Relaxed structures from a DFT study of these cases:
- Si in place of one Rh atom 0.2 Å below the Al/Rh-terminated RhAl(110) surface
- Si in place of one Rh atom 2.3 Å below the Al/Rh-terminated RhAl(110) surface
- Si in place of one Rh atom 4.3 Å below the Al/Rh-terminated RhAl(110) surface

They can include metastable forms, forms that only their symmetry keeps from distorting, and reference structures, such as a clean host or a free molecule. Many lattices were held, and may come from another functional. Learned potentials proposed many of the starting structures, and made any amorphous part.

A slab (36 Al, 35 Rh and 1 Si atoms), relaxed in rev-vdW-DF2 with the first 24 atoms held:
72
Lattice="8.9631 0 0 -2.9877 8.4505 0 0 0 24.1" pbc="T T F"
Rh 4.482 0 5.5
Al 1.992 0.704 5.5
Rh -0.498 1.408 5.5
Al 5.975 2.113 5.5
Rh 3.486 2.817 5.5
Al 0.996 3.521 5.5
Rh -1.494 4.225 5.5
Al 4.979 4.929 5.5
Rh 2.49 5.634 5.5
Al 0 6.338 5.5
Rh -2.49 7.042 5.5
Al 3.984 7.746 5.5
Al 0 0 7.613
Rh 6.473 0.704 7.613
Al 3.984 1.408 7.613
Rh 1.494 2.113 7.613
Al -0.996 2.817 7.613
Rh 5.477 3.521 7.613
Al 2.988 4.225 7.613
Rh 0.498 4.929 7.613
Al -1.992 5.634 7.613
Rh 4.482 6.338 7.613
Al 1.992 7.042 7.613
Rh -0.498 7.746 7.613
Rh 4.485 0.004 9.725
Al 1.992 0.704 9.695
Rh 8.462 1.405 9.725
Al 5.976 2.114 9.714
Rh 3.493 2.818 9.726
Al 0.999 3.513 9.705
Rh 7.467 4.226 9.726
Al 4.98 4.929 9.714
Rh 2.492 5.633 9.726
Al -0.003 6.346 9.705
Rh 6.466 7.041 9.726
Al 3.983 7.745 9.714
Rh 6.473 0.704 11.833
Rh 1.503 2.092 11.806
Al -0.996 2.819 11.84
Rh 5.487 3.527 11.848
Al 2.989 4.226 11.843
Rh 0.498 4.93 11.795
Al 6.97 5.633 11.843
Rh 4.472 6.331 11.848
Al 1.992 7.04 11.84
Rh -0.507 7.767 11.806
Al 0 -0.001 11.852
Al 3.983 1.409 11.852
Al 1.007 3.493 13.843
Al -0.011 6.366 13.843
Rh -0.483 1.42 13.914
Rh 3.474 2.817 13.916
Rh -2.477 7.042 13.916
Rh 1.479 8.439 13.914
Al 5.976 2.109 13.967
Rh -1.423 4.25 13.961
Al 4.98 4.93 13.989
Rh 2.419 5.609 13.961
Al 3.983 7.751 13.967
Al 1.992 0.704 14.107
Rh 6.473 0.704 15.965
Rh 1.392 2.437 15.983
Rh 5.494 3.491 15.964
Rh 4.465 6.369 15.964
Rh -0.396 7.422 15.983
Al 0.048 0.026 16.128
Al 3.936 1.384 16.128
Si 0.498 4.93 16.085
Al 7.864 2.734 16.221
Al 3.146 4.246 16.207
Al 6.814 5.613 16.206
Al 2.095 7.125 16.221

A slab (36 Al, 35 Rh and 1 Si atoms), relaxed in rev-vdW-DF2 with the first 24 atoms held:
72
Lattice="8.9631 0 0 -2.9877 8.4505 0 0 0 24.1" pbc="T T F"
Rh 4.482 0 5.5
Al 1.992 0.704 5.5
Rh -0.498 1.408 5.5
Al 5.975 2.113 5.5
Rh 3.486 2.817 5.5
Al 0.996 3.521 5.5
Rh -1.494 4.225 5.5
Al 4.979 4.929 5.5
Rh 2.49 5.634 5.5
Al 0 6.338 5.5
Rh -2.49 7.042 5.5
Al 3.984 7.746 5.5
Al 0 0 7.613
Rh 6.473 0.704 7.613
Al 3.984 1.408 7.613
Rh 1.494 2.113 7.613
Al -0.996 2.817 7.613
Rh 5.477 3.521 7.613
Al 2.988 4.225 7.613
Rh 0.498 4.929 7.613
Al -1.992 5.634 7.613
Rh 4.482 6.338 7.613
Al 1.992 7.042 7.613
Rh -0.498 7.746 7.613
Al 2.002 0.705 9.714
Rh -0.498 1.407 9.726
Al 5.967 2.106 9.715
Rh 3.484 2.818 9.724
Al 0.994 3.523 9.707
Rh 7.449 4.216 9.707
Al 4.977 4.932 9.706
Rh 2.489 5.637 9.735
Al 0.004 6.339 9.71
Rh -2.469 7.05 9.708
Al 3.983 7.747 9.712
Rh 1.495 8.449 9.729
Al 0.011 0.001 11.831
Rh 6.459 0.69 11.831
Rh 1.502 2.122 11.824
Al 7.951 2.806 11.828
Rh 5.465 3.525 11.826
Rh 0.488 4.923 11.801
Al -1.983 5.638 11.823
Rh 4.495 6.344 11.803
Rh -0.48 7.746 11.834
Al 3.978 1.425 11.865
Al 2.974 4.269 11.863
Al 2.007 6.997 11.909
Rh 4.471 0.028 13.907
Rh 8.45 1.385 13.895
Rh 3.447 2.935 13.935
Al 0.939 3.442 13.944
Rh -1.456 4.226 13.895
Al 5.082 4.918 13.942
Rh 6.462 7.041 13.898
Al 1.997 0.717 13.974
Al 5.964 2.119 13.974
Al 0.013 6.344 13.958
Al 3.966 7.731 13.958
Si 2.57 5.413 14.473
Rh 0.667 4.941 15.941
Rh 4.345 6.246 15.943
Rh 6.469 0.675 15.961
Rh 1.487 2.107 15.982
Rh 5.497 3.526 15.974
Rh -0.494 7.725 15.956
Al 7.967 2.808 16.147
Al -1.976 5.626 16.116
Al 5.971 8.434 16.135
Al 3.985 1.406 16.182
Al 1.944 7.164 16.459
Al 3.063 4.02 16.67

A slab (36 Al, 35 Rh and 1 Si atoms), relaxed in rev-vdW-DF2 with the first 24 atoms held:
72
Lattice="8.9631 0 0 -2.9877 8.4505 0 0 0 24.1" pbc="T T F"
Rh 4.482 0 5.5
Al 1.992 0.704 5.5
Rh -0.498 1.408 5.5
Al 5.975 2.113 5.5
Rh 3.486 2.817 5.5
Al 0.996 3.521 5.5
Rh -1.494 4.225 5.5
Al 4.979 4.929 5.5
Rh 2.49 5.634 5.5
Al 0 6.338 5.5
Rh -2.49 7.042 5.5
Al 3.984 7.746 5.5
Al 0 0 7.613
Rh 6.473 0.704 7.613
Al 3.984 1.408 7.613
Rh 1.494 2.113 7.613
Al -0.996 2.817 7.613
Rh 5.477 3.521 7.613
Al 2.988 4.225 7.613
Rh 0.498 4.929 7.613
Al -1.992 5.634 7.613
Rh 4.482 6.338 7.613
Al 1.992 7.042 7.613
Rh -0.498 7.746 7.613
Al 2 0.706 9.715
Rh -0.496 1.409 9.728
Al 5.969 2.108 9.716
Rh 3.483 2.823 9.725
Al 0.994 3.52 9.71
Rh 7.449 4.216 9.71
Al 4.978 4.93 9.709
Rh 2.489 5.631 9.727
Al 0 6.338 9.709
Rh -2.473 7.051 9.708
Al 3.986 7.748 9.711
Rh 1.499 8.444 9.724
Al 0.013 0.004 11.84
Rh 6.471 0.695 11.832
Al 3.983 1.415 11.822
Rh 1.506 2.122 11.83
Al 7.952 2.812 11.836
Rh 5.464 3.521 11.831
Rh 0.48 4.919 11.803
Al -1.99 5.636 11.831
Rh 4.495 6.344 11.799
Rh -0.485 7.743 11.823
Al 2.967 4.284 11.899
Al 2.015 6.975 11.89
Rh 4.479 -0.001 13.855
Rh -0.479 1.42 13.908
Rh 3.475 2.863 13.918
Al 0.989 3.548 13.933
Rh 7.445 4.219 13.916
Al 4.964 4.96 13.933
Al 0.064 6.306 13.938
Rh -2.481 7.046 13.897
Al 3.961 7.685 13.941
Al 1.991 0.719 13.987
Al 5.973 2.12 13.99
Si 2.898 4.518 15.654
Rh 6.508 0.657 15.938
Rh 0.526 4.917 15.947
Rh -0.494 7.695 15.939
Al 4.045 1.237 16.027
Rh 1.601 2.21 16.038
Rh 5.355 3.522 16.041
Rh 4.468 6.327 15.956
Al 0.059 0.067 16.133
Al 7.939 2.801 16.133
Al 6.953 5.602 16.109
Al 1.995 7.03 16.12
Al 3.386 3.117 17.698

A slab (36 Al, 35 Rh and 1 Si atoms), relaxed in rev-vdW-DF2 with the first 24 atoms held:
72
Lattice="8.9631 0 0 -2.9877 8.4505 0 0 0 24.1" pbc="T T F"
Rh 4.482 0 5.5
Al 1.992 0.704 5.5
Rh -0.498 1.408 5.5
Al 5.975 2.113 5.5
Rh 3.486 2.817 5.5
Al 0.996 3.521 5.5
Rh -1.494 4.225 5.5
Al 4.979 4.929 5.5
Rh 2.49 5.634 5.5
Al 0 6.338 5.5
Rh -2.49 7.042 5.5
Al 3.984 7.746 5.5
Al 0 0 7.613
Rh 6.473 0.704 7.613
Al 3.984 1.408 7.613
Rh 1.494 2.113 7.613
Al -0.996 2.817 7.613
Rh 5.477 3.521 7.613
Al 2.988 4.225 7.613
Rh 0.498 4.929 7.613
Al -1.992 5.634 7.613
Rh 4.482 6.338 7.613
Al 1.992 7.042 7.613
Rh -0.498 7.746 7.613
Al 1.992 0.705 9.738
Rh -0.487 1.416 9.731
Al 5.967 2.108 9.71
Rh 3.475 2.816 9.731
Al 0.992 3.536 9.712
Rh 7.459 4.22 9.717
Al 4.98 4.93 9.707
Rh 2.501 5.64 9.717
Al 0.004 6.323 9.714
Rh -2.479 7.043 9.731
Al 3.992 7.751 9.711
Rh 1.483 8.444 9.731
Rh 6.473 0.704 11.831
Rh 1.476 2.171 11.848
Al 7.937 2.773 11.828
Rh 5.494 3.515 11.83
Al 3.05 4.215 11.829
Al 6.911 5.646 11.828
Rh 4.466 6.345 11.83
Al 2.02 7.085 11.829
Rh -0.481 7.694 11.847
Al 0.014 0.005 11.855
Al 3.97 1.404 11.855
Si 0.499 4.927 12.042
Rh -1.42 4.253 13.845
Rh 2.418 5.607 13.846
Rh 4.478 0 13.913
Rh -0.494 1.41 13.913
Rh 3.483 2.818 13.912
Rh -2.486 7.042 13.911
Al 1.992 0.705 14.02
Al 5.984 2.123 13.988
Al 4.981 4.93 13.981
Al 3.976 7.737 13.988
Al 1.022 3.444 14.127
Al -0.024 6.416 14.125
Rh 6.474 0.705 15.97
Rh 5.491 3.533 15.964
Rh 0.498 4.93 16.027
Rh 4.469 6.327 15.964
Rh 1.508 2.084 16.059
Rh -0.511 7.776 16.058
Al 4.002 1.419 16.191
Al 7.965 2.819 16.205
Al 2.988 4.224 16.203
Al -1.991 5.635 16.202
Al 1.996 7.041 16.206
Al 5.958 8.44 16.191
